Relaxed structures from a DFT study of an O vacancy near the interface of HfO2/SiO2 on Si0.75Ge0.25(001) strained to Si

They can include metastable forms and reference structures, such as a clean host or a free molecule. Learned potentials proposed many of the starting structures, and made any amorphous part.

A periodic cell (Ge44H8Hf66O259Si200), relaxed in HSE06:
577
Lattice="10.8885 10.8885 0 -10.8885 10.8885 0 1.0626 -0.3853 38.1647" pbc="T T T"
O -2.574 8.13 0.149
O -8.049 13.646 0.1
O 2.841 13.647 0.102
Si -1.414 9.266 0.214
Si -6.848 14.743 0.237
Si 4.042 14.744 0.238
O -2.574 19.019 0.152
Si -1.413 20.155 0.214
Si 1.593 1.742 0.34
Si 1.994 7.06 0.302
Si -6.824 9.389 0.291
Si 4.064 9.388 0.293
Si 1.595 12.631 0.34
Si 1.997 17.949 0.3
Si -3.685 6.981 0.412
Si -3.685 17.87 0.413
Si -1.758 3.563 0.505
Si -3.399 12.683 0.509
Si 7.491 12.685 0.508
Si -1.759 14.45 0.506
Si 0.243 8.137 1.514
Si 0.245 19.026 1.514
Si 3.057 5.5 1.646
Ge -5.305 8.181 1.639
Ge 5.584 8.181 1.642
Ge -8.066 10.942 1.557
Si -2.385 10.931 1.648
Ge 2.823 10.942 1.558
Si 8.505 10.933 1.648
Si -5.219 13.66 1.628
Si 5.671 13.662 1.629
Si 3.059 16.39 1.647
Ge -2.589 5.385 1.745
Ge -2.589 16.273 1.746
Ge 0.059 2.754 1.773
Ge 0.06 13.642 1.772
Si -6.599 12.258 2.946
Si 4.29 12.259 2.946
Ge 1.544 4.212 3.006
Si -1.082 6.783 2.964
Si -9.376 9.524 2.981
Si 1.511 9.524 2.98
Ge -3.881 9.611 2.983
Ge 7.008 9.613 2.983
Ge 1.545 15.101 3.004
Si -1.079 17.672 2.963
Si -3.981 4.096 3.146
Si -6.56 6.803 3.113
Si 4.326 6.801 3.113
Si -3.983 14.982 3.145
Si -1.129 1.29 3.18
Si -1.129 12.178 3.179
Ge -2.489 19.041 4.349
Si -2.549 2.716 4.43
Si 0.187 5.505 4.446
Ge -2.493 8.15 4.352
Si -7.983 8.2 4.375
Si 2.902 8.2 4.373
Si -5.286 10.929 4.385
Si 5.603 10.931 4.385
Ge -7.965 13.62 4.361
Si -2.551 13.601 4.428
Ge 2.925 13.621 4.359
Si 0.189 16.394 4.444
Si -5.246 5.477 4.523
Si 5.639 5.473 4.521
Si -10.637 10.844 4.479
Si 0.249 10.843 4.478
Si 1.58 1.367 5.811
Si -1.167 4.096 5.788
Si 4.248 4.103 5.784
Si -3.856 6.831 5.837
Si 7.033 6.829 5.825
Si 1.554 6.855 5.754
Si -6.614 9.549 5.775
Si -1.158 9.515 5.771
Si 4.273 9.549 5.771
Si 9.734 9.517 5.772
Si -3.922 12.256 5.753
Si 1.579 12.256 5.806
Si 6.967 12.26 5.753
Si -1.166 14.982 5.782
Si 4.25 14.995 5.782
Si 1.558 17.743 5.753
Ge -2.543 10.886 7.133
Ge 8.348 10.891 7.132
Ge -5.286 13.605 7.145
Ge 5.603 13.612 7.144
Si 0.2 2.734 7.166
Si -2.489 5.47 7.186
Ge 2.892 5.479 7.157
Si -5.244 8.199 7.178
Ge 0.169 8.15 7.172
Si 5.647 8.196 7.164
Si -7.934 10.931 7.175
Si 2.953 10.931 7.17
Si 0.199 13.622 7.162
Si -2.491 16.358 7.174
Ge 2.897 16.369 7.159
Ge 0.175 19.037 7.171
Si -1.164 1.368 8.522
Si -6.589 6.819 8.547
Si 4.306 6.816 8.533
Ge -9.334 9.569 8.549
Ge 1.551 9.571 8.544
Si -1.162 12.251 8.516
Ge -3.902 15.006 8.541
Si 1.534 14.995 8.545
Ge -3.906 4.12 8.552
Si 1.533 4.109 8.552
Si -1.172 6.803 8.606
Si -3.892 9.544 8.569
Si 6.997 9.539 8.554
Si -6.604 12.261 8.59
Si 4.282 12.266 8.581
Si -1.173 17.686 8.594
Si 2.94 2.798 9.903
Si 5.613 5.467 9.937
Si -2.543 8.187 9.948
Ge 2.948 8.171 9.945
Si 8.349 8.185 9.931
Si -5.208 10.926 9.948
Si 0.131 10.895 9.914
Si 5.681 10.924 9.925
Si 11.018 10.892 9.913
Ge -2.542 13.575 9.943
Si 2.935 13.684 9.901
Si 0.202 16.338 9.945
Si -5.276 5.474 9.95
Si 0.207 5.455 9.959
Ge -7.947 8.171 9.965
Ge 8.346 13.58 9.955
Si 1.538 1.4 11.12
Si 1.542 12.284 11.129
Si -1.202 4.124 11.273
Si -3.927 6.838 11.287
Si 1.57 6.807 11.345
Si 6.971 6.827 11.259
Si 9.675 9.542 11.348
Si -6.528 9.557 11.284
Si 4.354 9.568 11.258
Si -1.183 14.984 11.256
Si 1.53 17.698 11.347
Si 4.302 4.116 11.363
Si -1.209 9.547 11.353
Si -3.9 12.246 11.417
Si 6.986 12.221 11.407
Si 4.289 15.007 11.358
Ge 0.156 2.671 12.524
Ge -7.948 10.993 12.493
Ge 2.946 10.99 12.501
Ge 0.164 13.545 12.546
Ge -2.56 16.345 12.637
Ge -2.577 5.48 12.684
Si 2.999 5.541 12.731
Si 0.195 8.182 12.678
Ge 5.662 8.196 12.701
Si 2.96 16.43 12.711
Si 0.154 19.064 12.706
Ge -5.226 8.194 12.761
Si 8.317 10.84 12.812
Si -2.569 10.863 12.808
Si -5.232 13.649 12.793
Si 5.645 13.624 12.759
Ge 1.55 4.083 13.869
Si -9.281 9.607 13.859
Si 1.642 9.582 13.871
Ge 1.546 14.972 13.89
Si 9.741 12.227 14.032
Si -1.168 6.855 14.065
Si -6.619 12.219 14.06
Si -1.125 12.198 14.06
Si 4.275 12.219 14.064
Si -1.237 17.715 14.079
Si 4.301 6.919 14.202
Si -3.882 15.045 14.17
Si 6.96 15.002 14.153
Si 4.202 17.817 14.201
Ge 7.002 9.456 14.34
Ge -3.879 9.526 14.361
Si 2.621 2.501 15.206
Si 0.005 5.215 15.211
Si 2.628 13.389 15.228
Si -0.009 16.107 15.223
Si 0.511 0.213 15.259
Si -2.201 2.976 15.306
Si 3.262 8.761 15.343
Si 0.547 11.058 15.293
Si -2.18 13.853 15.313
Si -5.067 5.768 15.45
Si 6.09 5.976 15.444
Si -7.693 8.787 15.357
Si -5.872 10.423 15.398
Si 5.051 10.416 15.377
Si 7.992 7.591 15.599
Si -2.65 7.829 15.63
O 1.542 1.392 15.726
O 1.554 12.266 15.728
O -1.094 4.106 15.77
O -1.076 14.976 15.801
O -3.838 6.748 15.888
H 0.767 5.824 16.321
H 0.748 16.737 16.325
O 3.079 3.305 16.537
O -2.718 13.071 16.645
O 8.169 13.088 16.647
O 3.066 14.171 16.579
O 0.311 10.241 16.699
O 0.209 21.18 16.652
O 2.482 8.646 16.815
H 5.306 10.843 16.783
H -5.629 10.86 16.803
O 2.373 19.564 16.81
O 5.428 5.648 16.92
O 5.117 16.285 16.872
O -1.99 8.059 17.121
O -2.278 18.692 17.138
Si 1.157 20.287 17.635
Si 1.284 9.358 17.671
O -4.379 14.461 18.023
Si 2.635 3.42 18.084
Si -3.018 13.595 18.145
Si 2.603 14.251 18.122
O 6.5 14.447 18.055
O 1.111 4.016 18.222
Si 5.41 4.732 18.242
O -0.837 5.909 18.17
Si 7.88 13.606 18.151
O 1.086 14.856 18.241
O -0.843 16.765 18.189
Si 5.325 15.531 18.275
Si -1.225 18.328 18.334
O 0.145 19.189 18.263
Si -1.093 7.495 18.358
O 0.335 8.249 18.366
O -1.631 3.462 18.621
O -1.643 14.321 18.643
O 3.889 4.303 18.659
O -8.186 12.843 18.749
O 2.68 12.777 18.749
Si -0.358 4.486 18.799
O -9.044 10.312 18.788
O 1.966 10.255 18.831
O 3.843 15.082 18.786
Si -0.372 15.345 18.819
O -3.447 12.39 19.109
O 7.472 12.394 19.115
O -4.948 5.57 19.452
O 6 5.576 19.486
Si -8.852 11.682 19.644
Si 2.064 11.63 19.683
O -1.868 7.742 19.789
O -1.929 18.592 19.799
O 0.554 1.337 20.044
O -4.226 10.072 20.127
O 6.677 10.071 20.132
O 0.563 12.14 20.054
O -0.159 4.703 20.375
Si -3.366 11.436 20.398
Si 7.539 11.435 20.401
O -0.163 15.573 20.391
O -1.771 11.152 20.595
O 9.134 11.151 20.589
Si -4.509 5.184 20.964
O -7.988 11.457 20.987
O 2.924 11.452 21.032
Si -4.498 16.062 21
Si -0.5 1.044 21.206
O -3.067 4.529 21.237
Si -0.504 11.91 21.217
O -3.065 15.401 21.284
Si -1.693 7.982 21.384
Si -1.705 18.855 21.387
Hf -4.893 8.791 21.451
Hf 6.003 8.789 21.454
O -5.619 15.038 21.599
O 5.275 15.049 21.599
O 6.373 6.646 21.7
O -4.512 6.655 21.665
O 3.248 5.757 21.83
O -0.529 8.937 21.771
O -3.829 12.096 21.788
O 7.077 12.089 21.795
O 3.241 16.642 21.831
O -0.538 19.818 21.75
Hf -1.178 4.463 21.981
O -6.736 8.222 22.032
O 4.16 8.222 22.049
Hf -1.172 15.339 22.003
O -0.868 2.411 22.068
O -0.857 13.29 22.067
O -1.576 6.569 22.23
O 7.848 8.549 22.213
O -3.039 8.555 22.198
O -1.574 17.451 22.244
O 2.842 3.145 22.315
O 1.561 7.704 22.308
O 2.852 14.03 22.335
O 1.558 18.593 22.298
Si 3.878 4.364 22.355
Si 3.883 15.255 22.357
O 0.157 0.275 22.474
Si 3.019 7.185 22.534
O 0.143 11.155 22.498
Si 3.016 18.075 22.527
O 5.422 10.246 22.736
O -5.48 10.252 22.729
Hf -7.768 11.919 22.899
Hf 3.133 11.919 22.94
O 0.385 4.803 23.308
Hf 0.699 9.229 23.29
O 0.388 15.692 23.32
Hf 0.692 20.117 23.271
O -8.299 9.96 23.427
O 2.595 9.952 23.446
Hf -3.317 6.632 23.488
Hf -3.314 17.515 23.506
Hf -4.318 11.731 23.676
Hf 6.58 11.729 23.684
O -6.017 12.807 23.721
O 4.891 12.816 23.733
O 1.583 1.814 23.87
O 1.579 12.703 23.88
O 3.832 4.588 24.009
O -4.422 5.006 23.988
O 3.836 15.487 24.012
O -4.424 15.885 23.993
Hf -0.456 1.537 24.102
O -2.039 4.86 24.105
Hf -0.457 12.422 24.115
O -2.037 15.748 24.124
O 3.347 7.201 24.206
O -5.014 7.605 24.207
O 5.877 7.597 24.23
O -2.488 12.863 24.165
O 8.402 12.864 24.167
O 3.344 18.1 24.2
Hf 1.834 3.823 24.334
Hf -6.453 9.194 24.284
Hf 4.446 9.184 24.287
Hf 1.841 14.712 24.342
O 0.571 7.821 24.819
O 0.574 18.712 24.81
Hf -0.469 6.028 24.889
O -2.165 7.435 24.944
O -0.249 10.602 24.897
O 10.635 10.604 24.883
Hf -0.467 16.918 24.897
O -4.672 10.149 25.046
O -2.16 18.327 24.956
O 6.216 10.15 25.055
Hf 5.034 5.904 25.156
O -7.182 11.201 25.231
O 3.707 11.217 25.227
Hf -3.397 14.486 25.181
Hf 7.495 14.491 25.175
Hf 5.037 16.803 25.151
O 0.111 3.053 25.413
O 0.114 13.944 25.422
O 1.369 5.475 25.616
O 1.372 16.367 25.622
O -4.328 12.559 25.677
O 6.571 12.559 25.689
Hf -6.366 13.063 25.854
Hf 4.535 13.069 25.868
O 2.704 2.999 26.049
O 2.711 13.887 26.054
O -5.315 14.883 26.098
O 5.581 14.891 26.092
Hf 2.151 7.308 26.171
O -7.185 8.765 26.185
O 3.702 8.768 26.184
Hf 2.152 18.2 26.168
O -4.195 6.263 26.49
O 6.695 6.254 26.493
O 3.747 6.018 26.672
O -2.285 9.759 26.679
O 8.607 9.76 26.684
O 3.75 16.909 26.668
O -1.106 5.991 26.766
O -1.102 16.878 26.774
Hf -2.592 7.573 26.943
Hf 10.525 10.423 26.942
Hf -4.068 10.636 26.909
Hf 6.824 10.636 26.915
O 1.454 0.765 27.015
Hf 8.296 7.572 26.951
O 1.277 9.111 27.033
Hf -0.366 10.417 26.951
O 1.453 11.652 27.02
O 1.274 20 27.03
O -2.907 3.747 27.07
Hf -7.873 10.461 27.072
Hf 3.016 10.463 27.07
O -2.911 14.63 27.076
O -0.962 1.449 27.202
O -0.964 12.334 27.203
Hf 0.932 2.703 27.318
Hf 0.932 13.59 27.322
O -6.205 11.785 27.505
O 4.689 11.778 27.508
O -4.39 8.818 27.72
O 6.502 8.815 27.724
Hf -4.383 4.91 28.057
Hf -4.383 15.797 28.064
O 1.935 6.891 28.227
O -0.918 7.927 28.18
O 1.938 17.783 28.226
O -0.923 18.811 28.19
O -3.636 12.019 28.337
O 7.256 12.02 28.343
O -0.506 3.906 28.359
O -0.508 14.789 28.364
O 2.237 3.774 28.479
Hf -2.021 13.374 28.541
Hf 8.868 13.378 28.539
O 2.236 14.665 28.48
O -5.987 14.568 28.642
O 4.904 14.56 28.628
Hf 3.374 5.458 28.655
O -2.867 6.166 28.705
Hf 3.373 16.35 28.651
O -2.869 17.05 28.712
Hf -0.935 5.849 28.905
Hf -0.936 16.734 28.912
O -5.676 6.389 29.006
O 5.211 6.392 29.008
O -8.123 9.706 29.035
O 2.769 9.707 29.033
O -0.27 10.319 29.031
O 10.619 10.32 29.023
Hf 0.829 8.501 29.136
Hf 0.825 19.388 29.135
Hf -5.3 12.762 29.36
Hf 5.591 12.762 29.362
O 0.916 1.858 29.517
O 0.917 12.747 29.521
Hf -5.125 8.327 29.55
Hf 5.763 8.328 29.553
O -3.595 14.34 29.571
O 7.294 14.345 29.569
O -5.491 10.476 29.806
O 5.399 10.477 29.81
O -7.164 12.387 30.058
O 3.726 12.388 30.058
O 0.171 6.928 30.271
O 0.175 17.812 30.273
Hf 2.35 2.96 30.362
O -1.627 12.745 30.429
O 9.262 12.748 30.426
Hf 2.352 13.85 30.363
O 2.883 5.097 30.537
O -3.513 8.211 30.534
O 7.374 8.209 30.536
O 2.891 15.984 30.535
Hf -7.284 10.358 30.682
Hf 3.604 10.358 30.683
Hf 0 11.362 30.744
Hf 10.886 11.362 30.739
O -1.349 4.635 30.915
O -1.35 15.523 30.918
O 0.901 9.347 31.044
O 0.893 20.235 31.042
O -6.478 8.475 31.057
O 4.409 8.475 31.058
O -5.038 13.369 31.405
O 5.851 13.374 31.404
Hf -2.965 14.115 31.56
Hf 7.925 14.117 31.558
O 1.94 0.834 31.759
O 1.06 3.673 31.826
O 1.944 11.723 31.761
O 1.061 14.564 31.824
Si -0.308 4.481 32.129
Si -3.177 8.398 32.099
Si 7.711 8.398 32.101
Si -0.308 15.37 32.131
O 3.508 3.377 32.219
O -3.818 4.911 32.244
O 3.507 14.265 32.221
O -3.819 15.797 32.245
Hf 0.27 7.853 32.302
Hf 0.269 18.741 32.302
O 2.396 7.202 32.422
O -1.719 7.835 32.356
O -1.01 10.974 32.439
O 9.876 10.975 32.435
O 2.396 18.091 32.42
O -1.72 18.721 32.357
O -3.423 9.941 32.485
O 7.465 9.94 32.487
Hf 2.514 5.175 32.618
Hf 2.514 16.065 32.617
Si -6.063 13.475 32.672
Si 4.827 13.477 32.673
O 0.351 5.799 32.773
O -3.075 12.583 32.797
O 7.812 12.583 32.793
O 0.35 16.687 32.776
O -4.382 7.579 32.913
O 6.505 7.578 32.915
O -7.68 9.829 32.859
O 3.212 9.83 32.862
O -6.644 11.997 33.038
O 4.248 11.998 33.039
O 4.73 5.942 33.103
Hf -6.835 7.943 33.122
Hf 4.054 7.942 33.124
Si -2.477 11.124 33.09
Si 8.41 11.125 33.088
Si -8.151 11.351 33.148
O 4.731 16.832 33.102
O -1.118 3.573 33.238
Si -4.51 5.93 33.25
Si 2.741 11.352 33.151
O -1.116 14.46 33.24
Si 6.377 5.929 33.251
O -5.466 14.186 34.011
O 5.424 14.188 34.012
O 0.294 8.702 34.096
O 0.293 19.591 34.096
O 1.914 0.773 34.464
O 1.917 11.662 34.465
O 2.439 5.19 34.579
O 2.441 16.079 34.577
O -3.703 5.834 34.663
O -2.625 10.941 34.712
O 8.264 10.944 34.71
O -3.703 16.72 34.664
Si -0.908 3.418 34.897
Si -0.907 14.305 34.899
O 3.418 7.597 34.979
O 3.418 18.487 34.978
O 0.618 2.869 35.24
O 0.619 13.758 35.242
O -1.263 4.892 35.437
O -1.628 7.447 35.409
O -2.093 13.37 35.43
O 8.794 13.373 35.429
O -1.264 15.779 35.439
O -1.627 18.334 35.409
O 3.482 2.515 35.494
Si -0.134 8.122 35.528
O 3.484 13.405 35.495
Si -5.782 13.662 35.538
Si 5.107 13.664 35.539
Si -0.134 19.009 35.529
Si 1.951 1.939 35.597
Si -2.405 6.045 35.625
Si 2.441 6.437 35.601
Si 1.953 12.829 35.598
Si -2.405 16.933 35.627
Si 2.442 17.326 35.599
Si -3.085 12.112 35.722
Si 7.804 12.114 35.721
O -4.695 12.439 35.664
O 6.194 12.44 35.663
O 0.936 6.967 35.881
O 0.937 17.855 35.881
O -0.079 9.188 36.783
O -5.453 14.648 36.796
O 5.438 14.65 36.797
O -0.079 20.076 36.783
O 1.863 1.24 37.053
O 2.84 5.865 37.072
O -3.025 5.978 37.122
O 1.865 12.129 37.054
O 2.841 16.754 37.071
O -3.025 16.868 37.123
H -5.113 9.58 37.249
H 5.775 9.577 37.25
O -2.782 11.653 37.23
O 8.107 11.655 37.229
H -0.206 3.615 37.35
H -0.207 14.503 37.351
O -6.875 7.909 37.985
O 4.012 7.908 37.988
